Relaxed structures from a DFT study of these cases:
- an O vacancy with 2 Al in place of 2 Hf beside it near the interface of amorphous HfO2 on amorphous In2O3
- an O vacancy near the interface of amorphous HfO2 on amorphous In2O3

They can include metastable forms and reference structures, such as a clean host or a free molecule. Learned potentials proposed many of the starting structures, and made any amorphous part.

A periodic cell (Hf40In52O157), relaxed in r2SCAN:
249
Lattice="11 0 0 0 11 0 0 0 26.2338" pbc="T T T"
O 5.876 9.469 0.143
O 9.507 7.131 0.19
Hf 7.689 8.155 0.194
O 0.05 4.57 0.324
Hf 5.634 5.473 0.355
In 1.859 5.71 0.501
O 3.953 6.457 0.521
O 1.012 0.807 0.575
In 9.808 0.254 0.686
O 7.689 0.893 0.741
O 2.712 3.688 0.97
O 2.822 9.642 1.113
In 5.696 0.318 1.388
In 0.732 2.936 1.437
In 4.401 8.292 1.524
O 3.752 1.272 1.59
O 6.488 7.161 1.577
O 8.643 9.342 1.617
O 9.83 2.039 1.939
In 10.716 8.29 1.876
O 1.518 7.205 2.008
In 7.856 2.972 2.122
O 5.638 4.52 2.097
In 2.093 0.137 2.463
O 6.109 1.917 2.692
In 4.203 3.034 2.713
O 0.952 4.709 2.888
O 8.224 4.894 2.885
O 5.429 9.864 2.956
O 0.197 10.126 2.982
O 1.298 1.934 3.285
In 7.435 9.259 3.293
O 4.314 7.31 3.441
In 6.385 5.976 3.483
In 10.099 5.332 3.61
In 2.346 6.396 3.729
O 10.067 7.458 3.727
In 10.201 1.548 3.991
O 3.505 4.477 4.135
O 8.196 2.24 4.205
O 7.124 7.642 4.444
O 2.645 10.56 4.487
In 1.609 3.569 4.633
In 6.349 1.059 4.696
O 4.351 1.999 4.68
In 4.202 9.001 4.814
O 7.878 10.564 4.835
O 10.461 3.495 4.91
In 0.738 9.566 4.978
O 2.222 8.041 5.178
O 6.384 5.02 5.436
O 1.341 5.585 5.518
In 8.899 7.572 5.573
O 10.655 0.469 5.681
In 8.218 3.673 5.75
O 9.197 5.553 5.67
In 4.757 3.709 5.863
In 3.197 0.832 6.147
O 5.087 10.633 6.08
O 6.648 2.419 6.378
O 1.829 2.535 6.426
O 10.322 8.89 6.459
O 4.564 7.896 6.646
In 8.932 10.545 6.659
In 10.818 4.889 6.835
In 2.633 6.737 6.904
O 7.547 7.912 7.144
O 4.122 5.184 7.233
In 5.963 6.332 7.196
In 0.301 1.603 7.528
O 4.173 2.291 7.518
O 9.676 3.178 7.553
O 1.859 10.894 7.62
In 5.673 9.359 7.844
In 5.99 1.411 8.063
O 1.501 4.982 8.113
O 7.378 10.769 8.106
O 10.086 0.127 8.396
O 1.557 7.694 8.396
O 9.828 6.008 8.476
In 0.409 9.398 8.513
In 2.938 3.607 8.564
O 7.219 5.137 8.6
In 8.184 7.251 9.058
O 5.948 7.69 9.113
O 4.689 10.904 9.064
O 1.477 2.139 9.371
In 9.03 4.008 9.416
In 0.643 6.181 9.547
In 2.681 0.347 9.616
O 9.613 8.819 9.629
O 6.472 2.288 9.859
In 8.622 10.858 10.011
O 4.063 4.324 10.102
In 6.085 4.366 10.204
O 1.385 9.929 10.413
O 10.737 4.512 10.525
O 9.392 1.868 10.62
O 6.669 10.023 10.938
In 5.5 0.791 11.039
In 0.401 2.608 11.176
O 7.948 7.331 11.182
In 5.713 7.999 11.177
O 7.95 4.291 11.298
O 3.623 7.399 11.28
O 3.516 1.134 11.416
O 0.616 7.042 11.411
O 5.8 5.865 11.721
In 9.786 8.232 11.692
In 2.05 8.585 11.85
O 1.984 4.163 11.93
In 3.737 5.372 11.938
O 9.065 10.232 12.078
In 8.342 2.555 12.407
O 6.763 1.199 12.621
In 0.253 5.296 12.669
In 7.68 5.869 12.741
O 0.936 1.378 12.905
O 10.286 3.51 12.992
In 2.974 2.395 13.056
O 4.618 3.65 13.136
O 5.896 8.641 13.239
O 0.239 8.942 13.213
In 7.221 10.249 13.213
O 9.566 6.715 13.292
In 10.422 10.833 13.528
O 3.147 9.045 13.574
O 9.239 1.478 14.076
O 4.039 6.041 14.125
O 7.315 3.583 14.174
O 1.663 3.726 14.439
O 0.864 6.299 14.48
O 3.684 1.034 14.592
O 6.739 6.109 14.598
Hf 0.138 2.534 14.704
Hf 4.559 8.05 14.706
Hf 5.474 4.344 14.782
O 8.949 9.3 14.839
In 2.271 10.449 14.769
Hf 10.468 7.75 14.912
O 6.948 0.317 15.233
O 0.524 0.437 15.307
Hf 2.463 5.444 15.404
Hf 7.959 2.243 15.594
O 9.722 3.625 15.681
O 1.084 8.733 15.695
O 3.687 3.888 15.96
O 6.103 8.43 15.95
O 3.777 9.748 16.133
Hf 4.933 0.625 16.159
O 5.934 2.611 16.232
O 9.236 6.517 16.173
O 3.322 7.165 16.22
Hf 7.155 6.883 16.478
Hf 8.224 10.189 16.571
O 9.198 0.973 16.662
O 0.919 2.398 16.716
O 5.737 5.39 16.721
Hf 9.418 4.76 17.265
O 1.756 5.127 17.287
Hf 2.189 8.408 17.264
O 10.208 9.793 17.252
Hf 0.118 0.664 17.502
O 8.057 3.259 17.478
O 3.669 1.194 17.607
Hf 2.604 3.206 17.59
O 6.201 10.745 17.562
O 7.992 8.444 17.725
Hf 6.271 4.007 17.981
O 0.449 7.419 17.975
O 1.694 10.209 18.173
O 7.702 5.632 18.259
O 4.448 3.431 18.553
O 10.656 4.532 18.761
Hf 9.999 8.653 18.911
O 8.377 10.459 18.916
O 10.145 1.611 19.074
O 1.589 1.762 19.054
O 2.872 7.207 19.099
O 5.894 7.662 19.136
Hf 6.559 9.563 19.051
Hf 1.21 5.938 19.264
Hf 2.952 0.297 19.359
O 2.262 4.104 19.563
O 4.466 9.838 19.762
O 8.964 7.29 19.945
Hf 0.279 3.025 20.13
O 6.138 4.455 20.11
Hf 7.134 6.392 20.22
O 10.487 10.027 20.309
Hf 8.957 0.671 20.409
Hf 4.126 7.93 20.448
Hf 4.192 3.596 20.522
O 0.416 7.559 20.511
O 4.008 1.584 20.629
O 7.208 1.819 20.648
O 6.917 10.213 21.046
O 0.336 5 21.122
O 8.495 5.131 21.241
O 1.968 10.793 21.184
O 9.642 2.543 21.361
O 5.422 6.794 21.416
Hf 0.841 9.171 21.724
Hf 5.728 0.8 21.759
Hf 7.476 3.536 21.836
Hf 9.899 6.568 21.807
O 1.282 2.567 21.871
O 3.269 4.738 21.903
O 2.766 8.123 21.912
O 7.768 7.582 22.019
O 5.395 2.857 22.248
O 9.186 0.175 22.37
O 9.989 8.571 22.606
O 4.217 10.95 22.732
Hf 8.011 9.55 22.849
Hf 2.424 1.071 22.856
Hf 1.343 4.474 22.952
O 6.438 4.889 23.065
O 0.718 6.544 23.081
Hf 10.135 1.825 23.334
Hf 6.399 6.879 23.38
O 6.739 0.391 23.525
O 8.159 2.817 23.537
Hf 4.438 4.421 23.6
O 6.101 8.906 23.562
O 0.722 0.654 23.717
O 3.007 2.835 23.8
O 1.161 9.104 23.777
O 10.767 3.695 23.911
O 9.31 6.292 23.853
O 4.502 6.484 23.874
Hf 2.592 7.346 23.916
O 2.496 5.256 24.448
Hf 10.462 7.922 24.647
Hf 4.976 10.297 24.574
O 8.53 9.007 24.738
O 3.055 0.431 24.875
O 3.506 8.918 24.861
O 9.315 1.179 25.062
Hf 7.385 1.86 25.189
In 9.413 4.838 25.365
O 6.889 6.557 25.35
O 5.024 3.904 25.464
O 1.289 7.412 25.543
O 5.436 1.149 25.588
Hf 1.783 10.029 25.638
In 3.528 2.258 25.877
O 7.817 3.671 26.198
O 10.833 9.492 26.192

A periodic cell (Hf40In52O157, net moment 2 μB), relaxed in r2SCAN:
249
Lattice="11 0 0 0 11 0 0 0 26.2338" pbc="T T T"
Hf 7.709 8.125 0.225
O 5.838 9.465 0.228
Hf 5.515 5.525 0.317
O 9.519 7.133 0.257
O 10.982 4.556 0.388
O 1.056 0.827 0.544
O 3.828 6.494 0.506
In 9.831 0.217 0.644
O 7.733 0.832 0.724
In 1.76 5.705 0.695
O 2.709 3.682 0.973
O 2.792 9.699 1.095
In 5.728 0.346 1.38
In 0.752 2.893 1.39
In 4.307 8.312 1.453
O 3.779 1.281 1.577
O 6.438 7.196 1.609
O 8.661 9.318 1.663
O 9.887 1.982 1.878
In 10.716 8.346 1.921
In 7.926 2.903 2.04
O 5.548 4.632 2.079
O 1.526 7.317 2.113
In 2.122 0.16 2.452
O 6.103 2.033 2.605
In 4.185 3.079 2.692
O 1.016 4.801 2.858
O 8.252 4.803 2.912
O 0.18 10.217 3.048
O 5.608 10.165 3.194
O 1.361 1.973 3.263
In 7.485 9.216 3.349
In 6.483 5.949 3.442
O 4.255 7.5 3.416
In 10.132 5.347 3.597
In 2.353 6.47 3.825
O 10.049 7.472 3.756
In 10.265 1.448 3.913
O 8.231 2.067 4.087
O 3.495 4.518 4.166
O 7.169 7.586 4.48
O 2.666 10.572 4.486
In 6.33 0.981 4.563
O 4.351 2.004 4.635
In 1.572 3.62 4.641
O 10.432 3.447 4.735
In 4.222 9.056 4.867
O 7.896 10.492 4.92
In 0.775 9.607 5.033
O 2.229 8.072 5.307
O 6.413 5.006 5.399
In 8.293 3.586 5.569
O 1.282 5.597 5.564
O 10.699 0.489 5.688
O 9.219 5.497 5.652
In 8.956 7.53 5.655
In 4.786 3.719 5.817
In 3.196 0.874 6.131
O 6.68 2.386 6.239
O 5.084 10.68 6.158
O 1.83 2.564 6.42
O 10.354 8.913 6.477
O 4.607 7.903 6.651
In 8.977 10.566 6.669
In 10.765 4.96 6.991
In 2.628 6.748 7.014
In 6.019 6.331 7.142
O 4.175 5.191 7.248
O 7.566 7.897 7.178
O 9.639 3.13 7.428
In 0.328 1.603 7.526
O 4.202 2.331 7.471
O 1.872 10.902 7.611
In 5.997 1.37 7.902
In 5.713 9.327 7.878
O 1.559 5.034 8.144
O 7.396 10.76 8.098
O 10.064 6.469 8.282
O 10.114 0.128 8.4
In 2.969 3.624 8.542
O 7.287 5.145 8.598
O 1.689 7.716 8.596
In 0.377 9.306 8.565
O 4.704 10.945 9.033
In 8.258 7.183 9.081
O 5.95 7.642 9.121
In 8.706 3.513 9.346
O 1.502 2.179 9.366
In 2.66 0.356 9.602
O 6.627 2.379 9.634
In 0.671 6.098 9.694
O 9.566 8.865 9.69
O 10.435 4.404 10.034
In 8.625 10.817 9.993
O 4.043 4.18 10.199
In 6.035 4.483 10.178
O 1.33 10.008 10.455
O 9.342 1.822 10.647
In 5.58 0.817 10.884
O 6.672 10.001 10.894
In 0.362 2.895 11.087
O 7.922 7.316 11.191
In 5.676 8.007 11.17
O 7.827 4.271 11.322
O 3.574 7.435 11.261
O 3.596 1.114 11.361
O 0.471 7.155 11.461
O 1.678 4.711 11.577
O 5.73 5.899 11.743
In 9.695 8.281 11.797
In 2.002 8.615 11.839
In 3.653 5.42 11.953
O 9.044 10.301 12.059
In 8.283 2.59 12.431
O 6.725 1.201 12.534
In 7.666 5.878 12.741
O 0.967 1.608 12.761
O 10.236 3.685 12.9
In 0.225 5.52 12.946
In 3.051 2.245 13.03
O 4.453 3.715 13.142
O 5.828 8.659 13.215
In 7.194 10.25 13.202
In 10.512 0.025 13.298
O 0.197 9.066 13.301
O 9.504 6.804 13.411
O 3.112 9.079 13.553
O 9.27 1.569 14.026
O 7.206 3.494 14.195
O 3.968 6.103 14.182
O 1.605 3.955 14.265
O 3.654 1.031 14.614
Hf 0.131 2.681 14.606
O 6.707 6.027 14.589
Hf 4.517 8.106 14.712
O 8.701 9.281 14.676
Hf 5.406 4.324 14.811
O 0.771 6.444 14.771
In 2.24 10.454 14.799
Hf 10.419 8.042 15.102
O 6.89 0.357 15.165
O 0.51 0.58 15.158
Hf 2.437 5.528 15.521
Hf 7.937 2.197 15.608
O 9.682 3.648 15.654
O 1.179 8.865 15.712
O 6.149 8.432 15.876
O 3.594 3.871 15.96
O 3.831 9.772 16.097
Hf 4.92 0.627 16.202
O 5.898 2.606 16.273
O 9.204 6.535 16.265
O 3.342 7.205 16.358
Hf 7.124 6.837 16.45
Hf 8.067 10.07 16.478
O 9.147 0.822 16.598
O 0.896 2.5 16.645
O 5.691 5.354 16.728
O 10.025 9.341 16.876
Hf 9.38 4.752 17.268
Hf 0.099 0.796 17.383
O 1.813 5.138 17.429
Hf 2.251 8.554 17.353
O 8.05 3.225 17.474
O 6.237 10.709 17.492
O 3.661 1.172 17.644
Hf 2.601 3.157 17.662
O 7.821 8.357 17.784
O 1.507 10.438 17.922
Hf 6.253 3.97 18.003
O 0.651 7.493 18.143
O 7.647 5.605 18.251
O 4.424 3.418 18.591
O 10.618 4.481 18.777
Hf 9.882 8.617 18.785
O 8.479 10.367 18.809
O 10.118 1.546 19.043
O 1.559 1.733 19.004
Hf 6.557 9.634 19.114
O 3.144 8.925 19.221
Hf 1.104 5.81 19.348
Hf 2.926 0.135 19.385
O 5.799 7.789 19.366
O 2.2 4.026 19.646
O 9.105 7.141 19.891
O 4.945 10.66 19.916
O 6.161 4.428 20.098
Hf 0.262 2.919 20.157
Hf 7.164 6.369 20.214
O 10.495 9.848 20.25
Hf 8.959 0.566 20.416
O 7.219 1.751 20.584
Hf 4.15 3.584 20.567
Hf 4.022 7.635 20.556
O 0.577 7.363 20.682
O 3.673 1.648 20.804
O 7.193 10.191 21.04
O 0.275 4.878 21.176
O 1.933 10.708 21.204
O 9.605 2.454 21.332
O 8.447 5.096 21.282
O 5.472 6.616 21.5
Hf 5.656 0.702 21.554
Hf 0.851 9.063 21.737
Hf 7.47 3.443 21.822
O 3.251 4.733 21.938
Hf 9.908 6.493 21.855
O 1.126 2.448 21.97
O 7.805 7.556 21.965
O 2.818 8.003 22.07
O 5.405 2.784 22.159
O 9.333 0.088 22.361
O 10.021 8.488 22.634
O 4.261 10.873 22.723
Hf 2.501 1.03 22.817
Hf 8.053 9.524 22.877
Hf 1.341 4.417 23.019
O 6.472 4.751 23.166
O 0.637 6.406 23.225
Hf 10.239 1.745 23.29
Hf 6.535 6.763 23.399
O 6.792 0.273 23.484
O 8.227 2.725 23.497
Hf 4.457 4.385 23.623
O 6.165 8.791 23.616
O 0.829 0.556 23.798
O 3.01 2.806 23.779
O 1.168 8.987 23.828
O 9.176 6.251 23.877
O 10.771 3.623 23.984
O 4.611 6.411 24.012
Hf 2.639 7.271 24.068
O 2.541 5.194 24.464
Hf 5.043 10.264 24.543
Hf 10.475 7.842 24.701
O 8.574 8.972 24.786
O 3.152 0.426 24.851
O 3.526 8.901 24.916
O 9.378 1.071 25.008
Hf 7.45 1.74 25.11
In 9.402 4.728 25.319
O 6.918 6.514 25.424
O 4.992 3.877 25.509
O 5.497 1.113 25.554
O 1.265 7.301 25.619
Hf 1.784 10.097 25.554
In 3.557 2.239 25.871
O 7.87 3.538 26.153
O 10.88 9.473 26.227

A periodic cell (Hf40In52O157, charge +1, net moment 1 μB), relaxed in r2SCAN:
249
Lattice="11 0 0 0 11 0 0 0 26.2338" pbc="T T T"
O 9.507 7.154 0.214
Hf 7.695 8.159 0.195
O 5.862 9.478 0.174
O 0.037 4.577 0.342
Hf 5.628 5.476 0.357
In 1.852 5.714 0.496
O 3.947 6.459 0.536
O 1.012 0.814 0.587
In 9.805 0.261 0.68
O 7.686 0.919 0.759
O 2.71 3.693 0.979
O 2.818 9.644 1.129
In 5.691 0.327 1.395
In 0.735 2.936 1.435
In 4.402 8.299 1.517
O 3.748 1.278 1.599
O 6.494 7.171 1.599
O 8.635 9.363 1.629
O 9.84 2.036 1.943
In 10.707 8.3 1.878
O 1.498 7.202 2.016
In 7.858 2.947 2.115
O 5.629 4.529 2.105
In 2.091 0.14 2.466
O 6.098 1.924 2.707
In 4.196 3.041 2.715
O 0.95 4.708 2.897
O 8.215 4.85 2.941
O 5.442 9.898 2.998
O 0.194 10.132 3.006
O 1.304 1.938 3.294
In 7.43 9.236 3.292
O 4.301 7.334 3.441
In 6.389 5.97 3.484
In 10.1 5.335 3.605
In 2.344 6.402 3.728
O 10.035 7.459 3.722
In 10.216 1.538 3.986
O 3.501 4.484 4.142
O 8.203 2.189 4.202
O 7.109 7.634 4.46
O 2.641 10.565 4.499
In 1.603 3.575 4.639
In 6.338 1.039 4.692
O 4.341 2.003 4.686
In 4.199 9.009 4.818
O 10.45 3.49 4.909
O 7.858 10.53 4.855
In 0.739 9.571 4.991
O 2.217 8.044 5.186
O 6.382 5.021 5.442
O 1.331 5.591 5.518
In 8.89 7.566 5.576
O 10.65 0.47 5.689
In 8.219 3.667 5.704
O 9.196 5.549 5.67
In 4.757 3.712 5.862
O 5.079 10.642 6.088
In 3.19 0.842 6.151
O 6.65 2.416 6.364
O 1.818 2.538 6.43
O 10.311 8.89 6.451
O 4.564 7.904 6.648
In 8.929 10.546 6.658
In 10.81 4.888 6.837
In 2.628 6.737 6.905
O 4.12 5.193 7.226
In 5.961 6.338 7.2
O 7.549 7.913 7.151
In 0.294 1.605 7.534
O 4.17 2.304 7.515
O 9.675 3.176 7.552
O 1.852 10.896 7.619
In 5.672 9.364 7.85
In 5.986 1.419 8.053
O 1.501 4.986 8.107
O 7.373 10.777 8.093
O 10.079 0.125 8.394
O 1.541 7.694 8.387
O 9.825 6.009 8.471
In 0.404 9.399 8.523
In 2.932 3.611 8.572
O 7.212 5.144 8.601
In 8.182 7.248 9.063
O 5.945 7.695 9.111
O 4.686 10.913 9.051
O 1.474 2.139 9.368
In 9.025 4.002 9.414
In 0.639 6.178 9.547
In 2.68 0.349 9.617
O 9.61 8.821 9.628
O 6.471 2.293 9.846
In 8.616 10.859 10.016
O 4.062 4.337 10.096
In 6.082 4.37 10.209
O 1.392 9.926 10.407
O 10.733 4.508 10.512
O 9.388 1.872 10.608
O 6.677 10.032 10.912
In 5.505 0.795 11.036
In 0.399 2.614 11.18
O 7.948 7.33 11.18
In 5.715 8.003 11.179
O 7.948 4.291 11.289
O 3.622 7.405 11.272
O 3.522 1.147 11.402
O 0.611 7.044 11.405
O 5.801 5.871 11.719
In 9.783 8.235 11.698
O 1.982 4.174 11.918
In 3.737 5.38 11.943
In 2.047 8.584 11.857
O 9.066 10.237 12.074
In 8.346 2.56 12.407
O 6.77 1.199 12.611
In 0.257 5.301 12.675
In 7.681 5.866 12.744
O 0.939 1.384 12.896
O 10.285 3.515 12.983
In 2.974 2.4 13.057
O 4.617 3.656 13.127
O 5.895 8.659 13.227
O 0.24 8.944 13.207
In 7.229 10.256 13.228
O 9.565 6.717 13.291
In 10.421 10.834 13.535
O 3.148 9.052 13.571
O 9.242 1.484 14.072
O 4.037 6.047 14.122
O 7.316 3.59 14.163
O 1.66 3.737 14.428
O 0.865 6.309 14.478
O 3.685 1.04 14.587
O 6.736 6.116 14.594
Hf 0.139 2.539 14.705
Hf 4.561 8.06 14.708
Hf 5.473 4.349 14.781
O 8.951 9.313 14.829
In 2.275 10.452 14.773
Hf 10.468 7.755 14.915
O 6.95 0.325 15.229
O 0.527 0.443 15.302
Hf 2.464 5.451 15.406
Hf 7.961 2.252 15.594
O 9.722 3.633 15.677
O 1.083 8.739 15.694
O 6.114 8.44 15.938
O 3.684 3.892 15.956
O 3.787 9.754 16.126
Hf 4.934 0.632 16.16
O 5.936 2.62 16.227
O 9.236 6.523 16.171
O 3.323 7.174 16.217
Hf 7.157 6.888 16.477
Hf 8.222 10.195 16.573
O 9.198 0.979 16.658
O 0.92 2.403 16.712
O 5.739 5.394 16.718
Hf 9.419 4.765 17.266
O 1.758 5.133 17.289
Hf 2.184 8.409 17.269
O 10.206 9.797 17.251
Hf 0.117 0.67 17.503
O 8.059 3.265 17.476
O 3.669 1.198 17.608
Hf 2.604 3.21 17.592
O 6.204 10.749 17.559
O 7.99 8.448 17.727
Hf 6.272 4.014 17.981
O 0.447 7.423 17.978
O 1.696 10.214 18.169
O 7.702 5.637 18.26
O 4.448 3.438 18.553
O 10.656 4.535 18.764
Hf 9.994 8.657 18.912
O 8.375 10.463 18.916
O 10.144 1.612 19.077
O 1.587 1.767 19.053
O 2.869 7.214 19.102
O 5.892 7.668 19.142
Hf 6.557 9.569 19.053
Hf 1.209 5.941 19.269
Hf 2.95 0.303 19.361
O 2.261 4.107 19.569
O 4.467 9.846 19.768
O 8.962 7.295 19.952
Hf 0.277 3.028 20.134
O 6.139 4.458 20.113
Hf 7.133 6.396 20.223
O 10.485 10.027 20.313
Hf 8.955 0.673 20.412
Hf 4.192 3.601 20.523
O 0.414 7.559 20.518
Hf 4.125 7.936 20.452
O 4.006 1.59 20.633
O 7.207 1.821 20.654
O 0.333 5 21.129
O 6.919 10.214 21.052
O 1.965 10.796 21.188
O 8.492 5.136 21.25
O 9.637 2.546 21.365
O 5.42 6.798 21.423
Hf 0.839 9.173 21.727
Hf 5.724 0.803 21.759
Hf 7.476 3.538 21.841
Hf 9.898 6.571 21.812
O 1.269 2.564 21.883
O 3.265 4.736 21.912
O 2.765 8.126 21.919
O 7.767 7.585 22.029
O 5.395 2.86 22.253
O 9.188 0.176 22.375
O 9.988 8.572 22.615
O 4.215 10.953 22.741
Hf 2.421 1.072 22.862
Hf 8.012 9.552 22.854
Hf 1.344 4.476 22.956
O 6.439 4.891 23.079
O 0.715 6.545 23.091
Hf 10.139 1.822 23.332
Hf 6.394 6.882 23.384
O 6.737 0.401 23.53
O 8.167 2.834 23.549
Hf 4.438 4.421 23.604
O 6.106 8.91 23.583
O 0.723 0.653 23.735
O 3.007 2.835 23.808
O 1.16 9.105 23.785
O 10.771 3.691 23.922
O 9.31 6.294 23.871
O 4.498 6.483 23.883
Hf 2.591 7.349 23.919
O 2.49 5.258 24.46
Hf 4.973 10.304 24.578
Hf 10.461 7.922 24.655
O 8.535 9.018 24.749
O 3.056 0.433 24.887
O 3.507 8.919 24.874
O 9.307 1.177 25.062
Hf 7.382 1.862 25.184
In 9.418 4.806 25.343
O 6.879 6.571 25.363
O 5.019 3.905 25.475
O 5.436 1.151 25.598
O 1.288 7.421 25.552
Hf 1.784 10.028 25.64
In 3.525 2.262 25.88
O 7.817 3.673 26.207
O 10.835 9.502 26.209

A periodic cell (Hf40In52O157, charge +2), relaxed in HSE06:
249
Lattice="11 0 0 0 11 0 0 0 26.2338" pbc="T T T"
Hf 7.571 8.113 0.031
O 0.043 9.575 0.123
O 1.566 1.063 0.229
O 9.471 7.121 0.182
Hf 5.437 5.485 0.269
O 5.781 9.48 0.316
O 3.749 6.456 0.536
In 9.514 10.987 0.475
O 10.884 4.545 0.561
O 7.585 0.84 0.684
In 1.706 5.695 0.843
O 2.672 3.71 0.987
O 2.869 9.846 1.051
In 0.74 2.781 1.223
In 5.659 0.358 1.425
In 4.182 8.278 1.417
O 6.402 7.212 1.531
O 8.612 9.273 1.571
O 3.822 1.347 1.671
O 9.947 1.71 1.723
In 8.01 2.799 2.011
In 10.751 8.42 1.956
O 5.526 4.662 2.061
O 1.581 7.452 2.122
In 2.204 0.19 2.488
O 6.154 2.062 2.627
In 4.223 3.129 2.707
O 8.293 4.716 2.885
O 1.102 4.987 2.93
O 0.272 10.246 3.111
O 1.357 2.009 3.155
In 7.457 9.192 3.275
O 5.646 10.227 3.256
In 6.582 5.911 3.352
O 4.202 7.609 3.411
In 10.149 5.344 3.522
O 10.031 7.453 3.685
In 10.347 1.382 3.819
In 2.348 6.556 3.864
O 8.335 2.001 4.028
O 3.513 4.527 4.184
O 7.213 7.549 4.392
In 6.394 0.984 4.536
O 2.715 10.621 4.512
O 4.418 2.035 4.649
O 10.468 3.43 4.592
In 1.586 3.656 4.601
In 4.251 9.102 4.883
O 7.926 10.428 4.883
In 0.843 9.675 5.104
O 6.461 5.011 5.357
O 2.252 8.121 5.362
In 8.395 3.56 5.486
O 9.298 5.488 5.607
O 1.349 5.614 5.62
In 8.978 7.523 5.586
O 10.714 0.518 5.67
In 4.825 3.767 5.784
In 3.257 0.936 6.125
O 6.795 2.37 6.189
O 5.119 10.715 6.174
O 1.847 2.571 6.366
O 10.358 8.915 6.433
O 4.661 7.94 6.642
In 9.006 10.571 6.62
In 10.812 5.019 7.004
In 2.668 6.766 7.037
In 6.067 6.349 7.085
O 7.614 7.847 7.131
O 4.228 5.239 7.231
O 4.26 2.401 7.442
O 9.715 3.171 7.399
In 0.367 1.612 7.496
O 1.913 10.934 7.574
In 6.044 1.392 7.834
In 5.741 9.357 7.87
O 7.435 10.768 8.058
O 1.603 5.051 8.183
O 10.084 6.471 8.315
O 10.15 0.123 8.359
In 3.011 3.646 8.537
O 7.304 5.165 8.595
O 1.683 7.727 8.581
In 0.377 9.304 8.575
O 4.74 10.991 8.979
In 8.271 7.198 9.066
O 6.005 7.699 9.112
O 1.548 2.189 9.348
In 8.738 3.533 9.315
In 2.689 0.358 9.559
O 6.667 2.395 9.567
In 0.687 6.105 9.714
O 9.576 8.882 9.687
O 10.456 4.4 10.021
In 8.654 10.824 9.961
O 4.082 4.175 10.196
In 6.066 4.501 10.158
O 1.388 10.006 10.425
O 9.357 1.828 10.614
In 5.634 0.832 10.807
O 6.694 10.019 10.862
In 0.395 2.928 11.074
O 7.932 7.318 11.181
In 5.698 8.004 11.164
O 3.656 1.078 11.305
O 7.844 4.284 11.299
O 3.596 7.436 11.262
O 0.468 7.194 11.454
O 1.675 4.758 11.573
O 5.739 5.894 11.739
In 9.687 8.291 11.803
In 2.021 8.612 11.823
In 3.66 5.422 11.935
O 9.043 10.309 12.04
In 8.296 2.611 12.397
O 6.736 1.231 12.473
O 1.012 1.655 12.737
In 7.67 5.882 12.736
O 10.253 3.69 12.892
In 0.221 5.539 12.95
In 3.12 2.152 12.967
In 10.514 0.088 13.221
O 4.347 3.737 13.175
O 5.798 8.704 13.199
In 7.171 10.284 13.158
O 0.19 9.132 13.313
O 9.502 6.811 13.396
O 3.084 9.076 13.554
O 9.252 1.593 13.996
O 7.165 3.534 14.151
O 3.977 6.136 14.22
O 1.504 4.056 14.343
O 3.609 1.022 14.619
Hf 0.118 2.708 14.622
O 6.717 6.046 14.588
O 0.806 6.602 14.671
Hf 4.509 8.125 14.714
O 8.681 9.268 14.662
Hf 5.366 4.386 14.805
In 2.215 10.447 14.786
O 6.828 0.358 15.117
O 0.471 0.59 15.097
Hf 10.438 8.107 15.085
Hf 2.36 5.603 15.529
Hf 7.864 2.228 15.554
O 9.662 3.621 15.681
O 1.159 8.962 15.804
O 6.144 8.438 15.873
O 3.563 3.975 16.033
O 3.809 9.775 16.106
Hf 4.874 0.648 16.222
O 5.84 2.627 16.22
O 9.212 6.534 16.297
O 3.271 7.229 16.429
Hf 8.005 10.066 16.412
Hf 7.127 6.839 16.451
O 9.026 0.844 16.558
O 5.674 5.373 16.717
O 0.906 2.352 16.768
O 10.013 9.459 16.889
Hf 10.938 0.625 17.244
Hf 9.356 4.743 17.279
O 1.47 5.07 17.272
O 7.976 3.252 17.445
Hf 2.299 8.658 17.429
O 6.229 10.753 17.487
O 3.578 1.086 17.658
Hf 2.563 3.259 17.66
O 7.815 8.396 17.755
Hf 6.189 3.983 18
O 1.433 10.535 18.089
O 0.67 7.563 18.153
O 7.592 5.619 18.279
O 4.465 3.168 18.599
O 10.554 4.444 18.836
Hf 9.89 8.625 18.811
O 8.535 10.396 18.791
O 10.305 1.423 19.071
Hf 6.643 9.677 19.085
Hf 1.026 5.826 19.29
Hf 2.917 0.204 19.434
O 1.89 2.131 19.417
O 3.078 8.947 19.355
O 2.598 4.63 19.452
O 5.82 7.909 19.477
O 8.992 7.203 19.9
O 4.936 10.517 19.976
O 6.024 4.466 20.125
Hf 0.154 2.923 20.201
Hf 7.054 6.434 20.26
O 10.467 9.815 20.317
Hf 9.012 0.495 20.451
Hf 4.109 3.468 20.547
O 7.17 1.637 20.588
O 0.462 7.333 20.658
Hf 4.34 8.478 21.023
O 3.739 1.446 21.057
O 0.289 4.851 21.146
O 7.296 10.14 21.056
O 9.508 2.431 21.304
O 8.361 5.119 21.294
O 1.936 10.648 21.297
Hf 5.719 0.596 21.638
O 5.445 6.879 21.663
Hf 7.396 3.408 21.766
Hf 9.826 6.511 21.85
Hf 0.871 8.969 21.769
O 3.175 4.478 21.971
O 7.796 7.588 22.027
O 0.963 2.479 22.064
O 2.742 7.898 22.1
O 5.418 2.69 22.179
O 9.326 0.096 22.421
O 4.799 9.847 22.453
O 10.028 8.483 22.662
Hf 2.314 1.087 22.789
Hf 1.242 4.445 23.043
Hf 8.141 9.498 22.967
O 6.399 4.689 23.104
O 0.538 6.4 23.223
Hf 10.117 1.811 23.358
O 8.1 2.659 23.446
O 6.703 0.198 23.518
Hf 6.618 6.628 23.452
Hf 4.389 4.315 23.642
O 0.733 0.598 23.879
O 2.941 2.734 23.897
O 9.065 6.306 23.874
O 1.188 8.962 23.881
O 10.65 3.701 24.045
Hf 2.644 7.234 24.138
O 4.686 6.316 24.186
O 6.573 8.586 24.234
O 3.298 0.177 24.317
O 2.54 5.182 24.39
Hf 5.103 10.103 24.592
Hf 10.5 7.836 24.726
O 8.865 9.222 24.905
O 9.231 1.159 25.037
O 3.557 8.795 25.038
Hf 7.286 1.847 25.132
O 5.014 3.76 25.5
In 9.328 4.898 25.476
O 7.022 6.272 25.49
Hf 1.839 10.206 25.491
O 5.354 1.025 25.554
O 1.218 7.162 25.629
In 3.449 2.156 25.906
O 7.879 3.527 26.186
